Relaxed structures from a DFT study of P on Ta's site in Ta2O5 (C2/c)

They can include metastable forms and reference structures, such as a clean host or a free molecule. Learned potentials proposed many of the starting structures, and made any amorphous part.

A periodic cell (O50PTa19), relaxed in r2SCAN:
70
Lattice="6.4114 -7.3006 0.0282 -7.7548 -2.4335 5.341 -5.068 -7.3006 -5.3974" pbc="T T T"
P -3.966 -5.985 -4.288
O 1.027 -13.937 -4.168
Ta -0.847 -13.376 -4.154
Ta -3.643 -10.929 -3.933
O -1.778 -14.964 -3.383
O -1.778 -10.058 -3.388
O 2.34 -12.253 -3.008
O -4.296 -9.462 -2.826
O -0.806 -12.467 -2.566
O -7.22 -9.999 -2.594
O -0.726 -7.645 -2.521
O -3.28 -11.831 -2.014
O 3.152 -9.511 -2.022
O -3.219 -7.027 -1.749
O 0.437 -10.381 -1.469
Ta -7.863 -8.503 -1.453
Ta -1.467 -6.136 -1.506
O -6.086 -12.638 -1.398
Ta 2.2 -11.122 -1.387
Ta -1.412 -10.94 -1.42
O -6.094 -7.812 -1.358
Ta -4.305 -13.372 -1.279
Ta -4.288 -8.488 -1.252
Ta 2.088 -6.058 -1.259
O 0.345 -5.397 -1.265
O -2.496 -14.279 -0.68
O -8.919 -11.746 -0.675
O -2.435 -9.421 -0.651
O 3.942 -6.952 -0.678
O -2.428 -4.541 -0.695
O -4.972 -10.032 -0.156
O -4.914 -5.209 -0.22
O -5.165 -14.795 -0.127
O 1.461 -7.585 -0.127
O 1.451 -2.59 -0.07
O -7.926 -14.254 0.115
O -1.369 -11.899 0.117
O -7.945 -9.478 0.134
O -1.451 -2.141 0.146
O -1.388 -7.018 0.209
O -3.978 -2.835 0.56
O -3.915 -12.525 0.667
O -3.971 -7.684 0.742
O 2.445 -5.201 0.699
O -10.743 -9.588 0.84
Ta -8.391 -11.035 1.241
Ta -2.058 -8.473 1.24
Ta -2.119 -3.657 1.218
O -6.691 -11.742 1.331
O -0.316 -9.275 1.34
O -6.707 -6.796 1.294
Ta -8.514 -6.116 1.25
O -0.337 -4.346 1.338
Ta -4.881 -10.946 1.42
Ta 1.464 -8.589 1.399
Ta -4.953 -6.121 1.405
O -3.141 -10.077 2.003
O -3.155 -5.184 2.002
O -9.277 -7.596 2.102
O -5.666 -9.508 2.534
O -5.671 -4.569 2.526
O 0.784 -7.073 2.579
O -8.465 -5.068 2.78
O -2.133 -7.557 2.857
O -4.649 -6.927 3.356
O -4.63 -2.091 3.35
Ta -2.773 -10.928 3.924
Ta -2.794 -6.038 3.921
O -1.03 -10.18 4.013
Ta -5.671 -3.607 4.059

A periodic cell (O50PTa19, charge +2), relaxed in r2SCAN:
70
Lattice="6.4114 -7.3006 0.0282 -7.7548 -2.4335 5.341 -5.068 -7.3006 -5.3974" pbc="T T T"
O 1.178 -13.853 -4.114
Ta -0.782 -13.352 -4.149
Ta -3.593 -10.904 -3.964
O -1.761 -14.932 -3.373
O -1.782 -10.046 -3.372
O -3.368 -5.124 -3.355
O -4.293 -9.455 -2.857
O -0.777 -12.445 -2.556
O -0.795 -7.553 -2.558
O -7.19 -10.006 -2.542
O -3.262 -11.803 -1.998
O 3.113 -9.509 -2.01
O -3.234 -7.042 -1.716
Ta -1.419 -10.89 -1.464
Ta -7.857 -8.461 -1.473
O -6.109 -12.624 -1.373
O 0.421 -10.335 -1.423
O -6.089 -7.79 -1.361
Ta -4.32 -13.274 -1.254
Ta -4.307 -8.511 -1.26
Ta -1.519 -6.184 -1.337
O 0.297 -5.399 -1.342
Ta 2.057 -6.051 -1.234
Ta 2.183 -10.861 -0.936
O -2.517 -14.253 -0.682
O -8.931 -11.746 -0.702
O 3.972 -6.969 -0.652
O -2.426 -9.417 -0.646
O -2.467 -4.536 -0.645
O -5.127 -14.978 -0.412
O -4.954 -5.232 -0.23
O -4.963 -10.047 -0.145
O 1.458 -7.589 -0.138
O 1.455 -2.657 -0.138
O -7.902 -14.249 0.129
O -1.419 -11.86 0.138
O -7.935 -9.429 0.123
O -1.486 -2.198 0.173
O -1.391 -7.043 0.279
O -10.633 -9.794 0.615
O -3.988 -12.56 0.657
O 2.487 -5.212 0.709
O -4.011 -2.784 0.703
P -11.565 -8.584 0.768
O -3.975 -7.714 0.76
Ta -8.456 -10.946 1.209
Ta -8.484 -6.001 1.171
O -6.765 -11.692 1.341
Ta -2.122 -8.564 1.312
O -6.777 -6.842 1.305
Ta -2.016 -3.707 1.32
Ta -4.966 -10.95 1.446
O -0.331 -9.255 1.396
Ta -4.982 -6.163 1.394
O -0.279 -4.404 1.388
Ta 1.373 -8.399 1.518
O -3.152 -10.129 2.025
O -3.158 -5.204 1.99
O -9.637 -7.578 2.054
O -5.655 -9.491 2.546
O 0.754 -6.916 2.516
O -5.677 -4.594 2.452
O -8.518 -5.133 2.787
O -2.158 -7.578 2.877
O -4.642 -2.067 3.325
O -4.668 -6.929 3.361
Ta -2.822 -6.049 3.922
Ta -2.79 -10.955 3.961
O -1.039 -10.251 4.029
Ta -5.652 -3.642 3.997

A periodic cell (O50PTa19, charge -2), relaxed in r2SCAN:
70
Lattice="6.4114 -7.3006 0.0282 -7.7548 -2.4335 5.341 -5.068 -7.3006 -5.3974" pbc="T T T"
O 1.037 -13.871 -4.13
Ta -0.804 -13.379 -4.144
Ta -3.635 -10.955 -3.956
P -3.925 -5.795 -4.041
O -1.774 -14.945 -3.396
O -1.781 -10.11 -3.402
O 2.041 -11.852 -2.959
O -4.274 -9.445 -2.866
O -0.792 -12.449 -2.552
O -7.187 -9.991 -2.618
O -0.772 -7.609 -2.553
O -3.303 -11.843 -2.009
O 3.143 -9.418 -2.006
O -3.258 -6.975 -1.762
Ta -7.849 -8.507 -1.472
Ta -1.497 -6.113 -1.498
O -6.066 -12.624 -1.42
Ta -1.439 -10.939 -1.439
O 0.351 -10.25 -1.364
O -6.079 -7.779 -1.411
Ta 2.128 -10.977 -1.299
Ta -4.294 -8.477 -1.275
Ta 2.091 -6.051 -1.252
O 0.339 -5.401 -1.287
Ta -4.321 -13.401 -1.225
O -8.817 -11.847 -0.817
O -2.481 -14.288 -0.669
O -2.451 -9.405 -0.696
O 3.956 -6.943 -0.674
O -2.458 -4.503 -0.709
O -4.964 -9.999 -0.161
O -4.943 -5.166 -0.215
O 1.432 -2.768 -0.176
O -5.174 -14.753 -0.075
O 1.462 -7.578 -0.122
O -7.927 -14.27 0.101
O -1.388 -11.888 0.117
O -7.794 -9.461 0.091
O -1.448 -2.146 0.112
O -1.4 -7.019 0.182
O -10.24 -10.258 0.5
O -3.972 -2.792 0.625
O -3.919 -12.502 0.677
O -3.962 -7.677 0.716
O 2.441 -5.22 0.699
Ta -8.582 -10.96 1.177
Ta -2.106 -8.499 1.222
Ta -8.515 -6.099 1.242
Ta -2.111 -3.667 1.207
O -6.74 -11.681 1.252
O -0.331 -9.267 1.329
O -6.721 -6.807 1.28
O -0.341 -4.364 1.337
Ta -4.999 -10.967 1.404
Ta 1.431 -8.56 1.432
Ta -4.976 -6.078 1.409
O -3.094 -5.225 1.945
O -3.139 -10.063 1.996
O -9.332 -7.542 2.116
O -5.669 -9.494 2.536
O -5.595 -4.61 2.508
O 0.774 -7.08 2.602
O -2.09 -7.601 2.832
O -8.453 -5.05 2.77
O -4.621 -6.972 3.327
O -4.606 -2.099 3.327
Ta -2.763 -10.901 3.9
Ta -2.758 -6.067 3.902
O -0.995 -10.203 4.038
Ta -5.634 -3.621 4.141

A periodic cell (O50PTa19, charge -1, atomic moments summing to 0.7 μB), relaxed in r2SCAN:
70
Lattice="6.4114 -7.3006 0.0282 -7.7548 -2.4335 5.341 -5.068 -7.3006 -5.3974" pbc="T T T"
O 1.104 -13.894 -4.059
Ta -0.82 -13.384 -4.144
Ta -3.626 -10.936 -3.968
P -4.031 -5.696 -4.025
O -1.769 -14.942 -3.404
O -1.786 -10.108 -3.398
O 2.087 -11.889 -2.936
O -4.283 -9.46 -2.865
O -0.789 -12.441 -2.568
O -7.181 -9.996 -2.618
O -0.767 -7.603 -2.555
O -3.293 -11.847 -2.009
O 3.134 -9.422 -2.006
O -3.275 -6.964 -1.851
Ta -7.839 -8.516 -1.479
Ta -1.501 -6.111 -1.51
O -6.045 -12.682 -1.373
Ta -1.436 -10.93 -1.431
O 0.369 -10.256 -1.372
O -6.08 -7.773 -1.418
Ta -4.297 -8.461 -1.289
Ta 2.085 -6.053 -1.258
O 0.332 -5.393 -1.324
Ta -4.262 -13.359 -1.238
Ta 2.14 -10.936 -1.223
O -8.822 -11.849 -0.793
O -2.482 -14.287 -0.679
O -2.451 -9.4 -0.713
O 3.968 -6.949 -0.667
O -2.457 -4.502 -0.707
O -4.961 -9.996 -0.169
O -4.948 -5.157 -0.204
O 1.436 -2.759 -0.182
O 1.459 -7.566 -0.115
O -5.096 -14.837 -0.025
O -7.889 -14.308 0.098
O -1.418 -11.899 0.107
O -7.797 -9.457 0.091
O -1.432 -7.02 0.145
O -1.449 -2.149 0.114
O -10.257 -10.228 0.517
O -3.977 -2.793 0.611
O -3.935 -12.514 0.673
O -3.964 -7.665 0.694
O 2.46 -5.222 0.706
Ta -8.584 -10.953 1.179
Ta -2.127 -8.501 1.22
Ta -2.082 -3.68 1.211
O -6.744 -11.678 1.255
O -0.338 -9.249 1.311
O -6.728 -6.806 1.294
Ta -8.523 -6.123 1.252
O -0.325 -4.381 1.345
Ta -5.006 -10.961 1.389
Ta 1.417 -8.546 1.44
Ta -4.979 -6.069 1.425
O -3.133 -10.068 1.99
O -3.091 -5.22 1.955
O -9.423 -7.574 2.052
O -5.658 -9.494 2.538
O -5.592 -4.605 2.519
O 0.775 -7.08 2.615
O -2.09 -7.586 2.818
O -8.473 -5.082 2.778
O -4.615 -6.973 3.337
O -4.603 -2.093 3.32
Ta -2.771 -10.91 3.895
Ta -2.763 -6.067 3.908
O -1.002 -10.206 4.033
Ta -5.638 -3.598 4.141

A periodic cell (O50PTa19, charge +1, atomic moments summing to 0.9 μB), relaxed in r2SCAN:
70
Lattice="6.4114 -7.3006 0.0282 -7.7548 -2.4335 5.341 -5.068 -7.3006 -5.3974" pbc="T T T"
Ta -0.572 -13.441 -4.12
Ta -3.616 -11.012 -3.964
O -5.138 -6.616 -3.973
P -3.587 -5.991 -3.769
O -1.731 -14.953 -3.388
O -1.803 -10.059 -3.368
O 2.209 -11.993 -2.875
O -4.321 -9.512 -2.827
O -0.769 -12.438 -2.584
O -7.181 -10.034 -2.583
O -0.772 -7.559 -2.566
O -3.342 -6.867 -2.24
O -3.308 -11.883 -2.012
O 3.122 -9.405 -2
Ta -1.452 -10.959 -1.452
Ta -7.845 -8.53 -1.491
Ta -1.408 -6.044 -1.487
O 0.341 -10.286 -1.387
O -6.081 -7.805 -1.392
O 0.353 -5.345 -1.367
O -6.069 -12.746 -1.303
Ta 2.128 -10.972 -1.297
Ta -4.285 -8.476 -1.334
Ta -4.28 -13.424 -1.205
Ta 2.142 -6.055 -1.213
O -2.476 -14.298 -0.681
O -8.908 -11.787 -0.682
O -2.469 -9.383 -0.73
O -2.457 -4.525 -0.714
O 3.992 -6.954 -0.642
O -4.98 -9.971 -0.18
O -4.973 -5.147 -0.181
O 1.442 -7.547 -0.115
O 1.456 -2.603 -0.059
O -4.923 -14.959 0.145
O -7.864 -14.334 0.097
O -1.477 -11.931 0.13
O -7.917 -9.479 0.106
O -1.496 -7.035 0.063
O -1.439 -2.156 0.145
O -3.964 -7.631 0.625
O -3.962 -2.796 0.615
O -3.965 -12.514 0.676
O -10.585 -9.723 0.741
O 2.478 -5.205 0.69
Ta -8.462 -10.992 1.225
Ta -2.101 -8.525 1.225
Ta -8.545 -6.136 1.209
Ta -2.11 -3.682 1.227
O -6.735 -11.681 1.34
O -0.325 -9.219 1.305
O -6.765 -6.824 1.303
O -0.337 -4.395 1.311
Ta -4.94 -10.917 1.389
Ta 1.469 -8.543 1.427
Ta -4.981 -6.117 1.383
O -9.681 -7.696 1.94
O -3.123 -10.08 1.963
O -3.162 -5.197 1.995
O -5.692 -4.611 2.528
O -5.612 -9.472 2.553
O 0.765 -7.119 2.644
O -2.131 -7.537 2.781
O -8.551 -5.184 2.79
O -4.628 -6.945 3.346
O -4.618 -2.123 3.341
Ta -2.802 -10.964 3.922
Ta -2.811 -6.054 3.925
O -1.046 -10.221 3.97
Ta -5.693 -3.625 4.057

A periodic cell (O50PTa19), relaxed in r2SCAN:
70
Lattice="6.4114 -7.3006 0.0282 -7.7548 -2.4335 5.341 -5.068 -7.3006 -5.3974" pbc="T T T"
P 1.553 -12.441 -4.381
O 0.987 -13.854 -4.065
Ta -1.002 -13.506 -4.058
Ta -3.664 -10.895 -3.929
O -1.804 -10.126 -3.355
O -1.82 -15.02 -3.336
O 1.923 -11.763 -3.049
O -4.311 -9.427 -2.864
O -7.217 -10.022 -2.589
O -0.864 -12.472 -2.535
O -0.785 -7.646 -2.478
O -3.332 -11.836 -2.006
O 3.116 -9.429 -1.977
O -3.306 -6.952 -1.792
Ta -1.547 -6.127 -1.52
O -6.059 -12.707 -1.374
Ta -1.446 -10.923 -1.393
Ta -7.874 -8.575 -1.403
O -6.129 -7.786 -1.397
Ta -4.246 -13.367 -1.258
O 0.348 -10.259 -1.326
Ta -4.336 -8.441 -1.269
O 0.304 -5.411 -1.268
Ta 2.121 -10.957 -1.235
Ta 2.047 -6.06 -1.242
O -2.515 -14.31 -0.661
O -8.824 -11.942 -0.71
O -2.487 -9.404 -0.677
O -2.494 -4.498 -0.684
O 3.97 -6.9 -0.625
O -4.991 -9.99 -0.158
O -4.967 -5.172 -0.193
O 1.39 -2.772 -0.171
O 1.473 -7.56 -0.053
O -5.085 -14.85 -0.043
O -1.444 -11.915 0.13
O -1.474 -2.111 0.142
O -7.801 -9.484 0.165
O -1.458 -6.989 0.216
O -7.507 -14.253 0.306
O -10.241 -10.252 0.547
O -4.013 -2.815 0.615
O -3.96 -12.516 0.681
O -4.005 -7.663 0.731
O 2.511 -5.171 0.709
Ta -8.593 -10.981 1.243
Ta -2.163 -8.454 1.224
Ta -2.079 -3.622 1.186
O -6.752 -11.682 1.286
O -0.401 -9.296 1.311
O -6.767 -6.81 1.318
Ta -8.577 -6.122 1.28
Ta -5.013 -10.951 1.402
Ta -5.048 -6.067 1.444
O -0.346 -4.375 1.364
Ta 1.335 -8.616 1.459
O -3.175 -10.065 2.026
O -3.063 -5.236 2.016
O -9.41 -7.571 2.121
O -5.693 -9.493 2.557
O 0.759 -7.098 2.608
O -5.574 -4.601 2.556
O -8.491 -5.064 2.801
O -2.111 -7.658 2.906
O -4.636 -2.118 3.344
O -4.606 -6.976 3.387
Ta -2.766 -6.019 3.792
Ta -2.782 -10.876 3.885
O -1.019 -10.197 4.064
Ta -5.669 -3.604 4.214

A periodic cell (O50PTa19, charge +1, atomic moments summing to 0.8 μB), relaxed in r2SCAN:
70
Lattice="6.4114 -7.3006 0.0282 -7.7548 -2.4335 5.341 -5.068 -7.3006 -5.3974" pbc="T T T"
P 1.548 -12.44 -4.38
O 0.976 -13.85 -4.062
Ta -1.012 -13.496 -4.064
Ta -3.684 -10.912 -3.897
O -1.819 -15.019 -3.321
O -1.807 -10.109 -3.347
O 1.928 -11.764 -3.05
O -4.329 -9.442 -2.842
O -7.228 -10.021 -2.579
O -0.878 -12.462 -2.54
O -0.765 -7.652 -2.484
O -3.335 -11.83 -2.008
O 3.126 -9.427 -1.965
O -3.295 -6.965 -1.805
Ta -1.539 -6.12 -1.525
O -6.064 -12.701 -1.378
Ta -1.444 -10.935 -1.371
Ta -7.876 -8.559 -1.415
O -6.138 -7.801 -1.355
Ta -4.256 -13.372 -1.254
O 0.348 -10.261 -1.328
Ta -4.324 -8.442 -1.264
Ta 2.049 -6.05 -1.26
O 0.305 -5.397 -1.276
Ta 2.125 -10.955 -1.243
O -2.515 -14.307 -0.667
O -8.836 -11.931 -0.702
O -2.496 -9.414 -0.669
O -2.493 -4.5 -0.684
O 3.966 -6.896 -0.627
O -5.011 -9.993 -0.156
O -4.964 -5.18 -0.203
O 1.474 -7.55 -0.064
O 1.43 -2.631 -0.077
O -5.092 -14.851 -0.047
O -1.431 -11.921 0.148
O -7.96 -9.509 0.171
O -1.455 -6.996 0.209
O -1.469 -2.101 0.158
O -7.513 -14.249 0.308
O -10.233 -10.202 0.571
O -4.012 -2.812 0.618
O -3.945 -12.518 0.677
O -3.998 -7.677 0.727
O 2.505 -5.151 0.699
Ta -2.135 -8.454 1.227
Ta -2.097 -3.616 1.187
O -6.701 -11.714 1.307
Ta -8.486 -11.068 1.293
O -0.389 -9.303 1.308
O -6.763 -6.829 1.311
Ta -8.572 -6.129 1.291
O -0.351 -4.372 1.337
Ta -4.954 -10.936 1.404
Ta 1.341 -8.596 1.441
Ta -5.034 -6.113 1.403
O -3.164 -10.07 2.026
O -3.083 -5.229 2.014
O -9.415 -7.585 2.11
O -5.691 -9.492 2.546
O -5.611 -4.625 2.519
O 0.761 -7.093 2.604
O -8.494 -5.077 2.816
O -2.118 -7.649 2.903
O -4.615 -6.966 3.375
O -4.651 -2.118 3.35
Ta -2.774 -6.009 3.79
Ta -2.784 -10.883 3.9
O -1.011 -10.196 4.033
Ta -5.675 -3.631 4.089

A periodic cell (O120PTa47), relaxed in r2SCAN:
168
Lattice="-12.8228 0 -0.0563 -3.7247 7.3006 -10.7666 -3.7247 -7.3006 -10.7666" pbc="T T T"
O -7.787 0.766 -20.254
O -10.567 -0.417 -19.509
O -13.078 0.241 -19.002
O -15.985 -0.332 -18.715
O -12.1 -2.11 -18.181
O -18.495 0.324 -18.02
Ta -16.756 1.2 -17.788
Ta -10.254 -1.239 -17.543
O -8.486 -0.515 -17.527
O -14.895 1.888 -17.517
Ta -6.692 -1.179 -17.442
Ta -13.153 1.249 -17.43
O -17.668 -2.099 -16.865
O -11.25 0.313 -16.859
O -17.704 2.795 -16.91
O -7.355 2.121 -16.359
O -7.348 -2.714 -16.271
O -13.761 -0.298 -16.336
O -10.228 -2.192 -15.98
O -16.621 0.343 -16.027
O -10.238 2.695 -16.031
O -12.747 -2.8 -15.48
O -12.748 2.073 -15.509
O -6.364 -0.377 -15.428
Ta -17.261 -1.101 -15.026
Ta -17.302 3.592 -14.978
Ta -10.922 -3.697 -14.88
O -15.542 -1.951 -14.853
Ta -10.934 1.185 -14.93
O -9.133 -4.394 -14.791
Ta -13.771 -1.239 -14.766
O -9.138 0.484 -14.844
O -15.541 2.917 -14.845
Ta -7.375 -3.672 -14.724
Ta -7.372 1.182 -14.747
Ta -13.773 3.666 -14.726
O -11.932 -0.367 -14.183
O -5.522 2.081 -14.167
O -11.887 4.493 -14.194
O -5.461 -2.785 -14.095
O -14.438 -4.628 -13.589
O -7.99 -2.181 -13.586
O -14.432 0.253 -13.636
O -8.015 2.693 -13.629
O -14.392 5.12 -13.632
O -17.326 -0.275 -13.362
O -10.902 2.127 -13.351
O -17.359 4.585 -13.41
O -17.309 -5.172 -13.317
O -10.92 -2.714 -13.326
O -13.429 -2.1 -12.801
O -7.012 0.342 -12.785
O -13.401 2.753 -12.82
O -7.02 5.21 -12.793
O -6.965 -4.533 -12.724
Ta -5.144 -3.54 -12.346
Ta -11.58 -6.104 -12.199
O -16.192 -2.939 -12.16
Ta -11.559 -1.18 -12.223
Ta -5.163 1.225 -12.212
O -16.211 1.934 -12.172
Ta -11.553 3.645 -12.228
O -9.781 4.359 -12.152
Ta -5.17 6.076 -12.217
Ta -8.036 -6.079 -12.056
O -9.802 -5.365 -12.132
Ta -14.37 -3.616 -12.056
O -9.78 -0.483 -12.147
Ta -14.43 1.236 -12.075
Ta -8.019 -1.189 -12.027
Ta -8.015 3.647 -12.045
Ta -14.454 6.116 -11.994
O -12.629 -4.538 -11.463
O -12.598 0.339 -11.486
O -6.183 2.777 -11.466
O -12.562 5.152 -11.539
O -6.157 -2.125 -11.429
O -15.109 -0.271 -10.958
O -15.135 4.528 -10.993
O -15.216 -5.094 -10.851
O -8.68 -2.695 -10.923
O -8.694 2.146 -10.927
O -8.648 7.061 -10.883
O -11.551 -2.145 -10.679
O -11.56 2.679 -10.652
O -11.532 -7.032 -10.631
O -5.177 0.27 -10.633
O -5.184 5.145 -10.625
O -4.815 -4.501 -10.442
O -14.007 6.791 -10.223
O -7.605 -5.165 -10.102
O -14.072 -2.761 -10.116
O -7.67 -0.354 -10.091
O -14.09 2.071 -10.119
O -7.698 4.509 -10.097
P -3.505 -5.129 -9.792
Ta -12.371 6.07 -9.571
Ta -6.053 -6.2 -9.478
O -10.448 -4.354 -9.459
Ta -12.251 -3.661 -9.512
Ta -5.825 -1.221 -9.498
Ta -12.247 1.212 -9.535
Ta -5.862 3.632 -9.509
O -10.512 5.309 -9.523
O -4.049 -1.913 -9.413
Ta -15.095 -1.205 -9.378
O -10.474 0.479 -9.439
O -4.087 2.914 -9.415
Ta -15.133 3.62 -9.393
Ta -8.717 -3.604 -9.32
Ta -8.701 1.193 -9.349
Ta -8.811 6.007 -9.344
O -6.839 -2.768 -8.76
O -13.277 -0.336 -8.787
O -6.863 2.077 -8.77
O -13.28 4.47 -8.79
O -13.121 -5.121 -8.704
O -3.13 -4.456 -8.463
O -9.368 -2.121 -8.247
O -2.955 0.274 -8.196
O -9.374 2.682 -8.226
O -2.952 5.126 -8.234
O -12.202 -2.629 -7.976
O -5.91 -5.175 -7.948
O -5.826 -0.262 -7.93
O -12.253 2.145 -7.949
O -5.865 4.566 -7.924
O -8.373 -4.508 -7.42
O -14.763 -2.123 -7.448
O -8.345 0.342 -7.397
O -14.77 2.771 -7.422
Ta -12.909 -1.186 -6.852
Ta -6.528 -3.643 -6.827
Ta -6.511 1.237 -6.815
Ta -12.936 3.665 -6.85
O -11.152 4.354 -6.753
O -4.727 -2.966 -6.747
O -11.14 -0.465 -6.721
O -4.736 1.946 -6.712
Ta -9.384 3.644 -6.651
Ta -2.951 -3.645 -6.636
Ta -9.373 -1.185 -6.638
Ta -2.96 1.243 -6.627
O -7.524 -2.09 -6.089
O -13.95 0.343 -6.1
O -7.531 2.772 -6.075
O -10.033 -2.707 -5.566
O -3.639 -0.269 -5.523
O -10.042 2.15 -5.524
O -12.944 -2.17 -5.292
O -6.517 0.265 -5.25
O -12.935 2.692 -5.269
O -2.662 -2.802 -4.787
O -9.019 -0.359 -4.714
O -2.612 2.085 -4.668
Ta -13.594 1.198 -4.159
O -5.399 -1.951 -4.062
Ta -7.174 -1.251 -4.135
O -11.825 0.478 -4.062
Ta -3.63 -1.244 -3.967
Ta -10.047 1.172 -3.956
O -1.804 -0.353 -3.382
O -8.209 2.071 -3.391
O -4.311 0.265 -2.853
O -7.177 -0.285 -2.561
O -9.684 0.337 -2.035
O -12.509 -0.51 -1.417
O -2.426 0.377 -0.683

A periodic cell (O120PTa47, charge +2), relaxed in r2SCAN:
168
Lattice="-12.8228 0 -0.0563 -3.7247 7.3006 -10.7666 -3.7247 -7.3006 -10.7666" pbc="T T T"
O -18.071 -0.055 -20.908
O -7.583 0.742 -20.265
O -10.528 -0.329 -19.566
O -13.059 0.292 -19.027
O -15.978 -0.24 -18.758
O -12.057 -2.063 -18.178
O -18.418 0.271 -17.928
Ta -10.215 -1.179 -17.577
O -14.891 1.921 -17.565
O -8.449 -0.465 -17.519
Ta -16.708 1.137 -17.55
Ta -13.131 1.249 -17.453
Ta -6.679 -1.198 -17.395
O -17.668 2.78 -16.856
O -17.653 -2.111 -16.832
O -11.234 0.361 -16.848
O -7.318 2.1 -16.366
O -7.358 -2.71 -16.271
O -13.757 -0.259 -16.339
O -10.217 -2.149 -16.01
O -10.21 2.731 -16.028
O -16.579 0.279 -15.937
O -12.742 -2.76 -15.494
O -12.728 2.097 -15.513
O -6.336 -0.377 -15.382
Ta -10.905 -3.65 -14.911
Ta -17.322 -1.245 -14.897
Ta -10.882 1.221 -14.936
Ta -17.206 3.592 -14.9
O -9.14 -4.374 -14.795
O -15.536 -1.956 -14.829
Ta -13.783 -1.224 -14.769
O -9.116 0.509 -14.816
O -15.476 2.895 -14.815
Ta -13.692 3.642 -14.771
Ta -7.361 -3.674 -14.718
Ta -7.332 1.189 -14.727
O -11.909 -0.328 -14.172
O -5.49 2.095 -14.156
O -11.934 4.554 -14.168
O -5.516 -2.796 -14.119
O -14.41 -4.555 -13.687
O -14.469 5.153 -13.687
O -8.019 -2.162 -13.596
O -14.411 0.282 -13.64
O -7.995 2.724 -13.64
O -17.332 -5.131 -13.364
O -10.921 2.195 -13.357
O -17.319 4.598 -13.371
O -10.917 -2.686 -13.33
O -17.328 -0.287 -13.319
O -13.426 -2.076 -12.816
O -7.01 0.369 -12.777
O -13.416 2.813 -12.803
O -7.023 5.246 -12.789
O -7.013 -4.506 -12.744
Ta -11.55 -1.12 -12.295
Ta -11.599 -6.06 -12.236
Ta -5.157 -3.605 -12.208
O -16.205 -2.908 -12.17
Ta -5.162 1.243 -12.186
O -16.212 1.958 -12.173
Ta -11.577 3.682 -12.219
Ta -5.183 6.108 -12.203
O -9.824 -5.344 -12.074
Ta -14.422 -3.595 -12.11
O -9.789 -0.464 -12.134
Ta -14.435 1.257 -12.072
Ta -8.021 3.665 -12.053
O -9.801 4.383 -12.135
Ta -14.45 6.094 -12.136
Ta -8.041 -6.004 -11.976
Ta -8.002 -1.192 -12.037
O -12.637 -4.519 -11.472
O -6.182 -2.062 -11.459
O -12.588 0.373 -11.5
O -6.18 2.802 -11.468
O -12.622 5.27 -11.456
O -15.252 -5.261 -11.203
O -15.096 -0.255 -10.955
O -8.691 -2.699 -10.914
O -8.69 2.172 -10.941
O -15.085 4.664 -10.941
O -8.679 7.044 -10.926
O -11.578 -2.089 -10.667
O -11.58 2.729 -10.651
O -11.669 -7.016 -10.648
O -5.175 -4.543 -10.61
O -5.169 0.299 -10.603
O -5.163 5.164 -10.622
O -14.119 -2.81 -10.156
O -7.636 -5.21 -10.061
O -7.68 -0.337 -10.086
O -14.088 2.111 -10.131
O -7.668 4.533 -10.105
P -15.271 -6.153 -9.993
Ta -12.207 -3.531 -9.623
Ta -5.815 -6.048 -9.532
O -10.49 -4.359 -9.454
Ta -5.84 -1.211 -9.507
Ta -12.263 1.213 -9.538
Ta -5.825 3.645 -9.51
Ta -12.157 6.048 -9.532
O -4.068 -1.943 -9.441
Ta -15.125 -1.229 -9.395
O -10.478 0.518 -9.446
Ta -8.701 1.219 -9.361
O -4.046 2.947 -9.434
Ta -15.101 3.671 -9.38
O -10.438 5.368 -9.416
Ta -8.707 -3.631 -9.327
Ta -8.621 6.09 -9.346
O -14.827 -5.126 -8.79
O -6.852 -2.776 -8.774
O -13.273 -0.351 -8.796
O -6.846 2.097 -8.775
O -13.253 4.564 -8.802
O -13.363 -5.118 -8.726
O -9.349 2.729 -8.252
O -9.366 -2.145 -8.239
O -2.952 0.245 -8.201
O -2.942 5.153 -8.215
O -12.236 -2.669 -7.994
O -12.257 2.178 -7.977
O -5.811 -5.149 -7.945
O -5.841 -0.269 -7.925
O -5.837 4.611 -7.944
O -14.777 -2.183 -7.489
O -8.32 -4.506 -7.404
O -8.35 0.363 -7.41
O -14.755 2.787 -7.447
Ta -12.908 -1.194 -6.865
Ta -6.511 -3.622 -6.839
O -4.654 -3.031 -6.831
Ta -6.501 1.262 -6.836
Ta -12.917 3.684 -6.843
O -11.139 4.387 -6.763
Ta -9.356 -1.166 -6.662
O -11.147 -0.493 -6.74
O -4.721 1.947 -6.741
Ta -9.357 3.689 -6.678
Ta -2.944 1.248 -6.646
Ta -2.893 -3.529 -6.357
O -7.5 -2.074 -6.098
O -13.943 0.328 -6.122
O -7.517 2.801 -6.087
O -10.014 -2.701 -5.573
O -10.021 2.17 -5.582
O -3.629 -0.26 -5.522
O -12.966 -2.195 -5.301
O -6.511 0.298 -5.253
O -12.912 2.69 -5.29
O -2.671 -2.762 -4.68
O -9.013 -0.338 -4.736
O -2.607 2.085 -4.697
Ta -13.587 1.212 -4.169
O -5.408 -1.921 -4.059
Ta -7.175 -1.193 -4.149
O -11.812 0.499 -4.08
Ta -10.047 1.226 -4.002
Ta -3.691 -1.09 -3.878
O -1.807 -0.337 -3.38
O -8.191 2.095 -3.39
O -4.354 0.36 -2.837
O -7.174 -0.257 -2.556
O -9.696 0.35 -2.065
O -12.504 -0.494 -1.434
O -2.445 0.372 -0.691
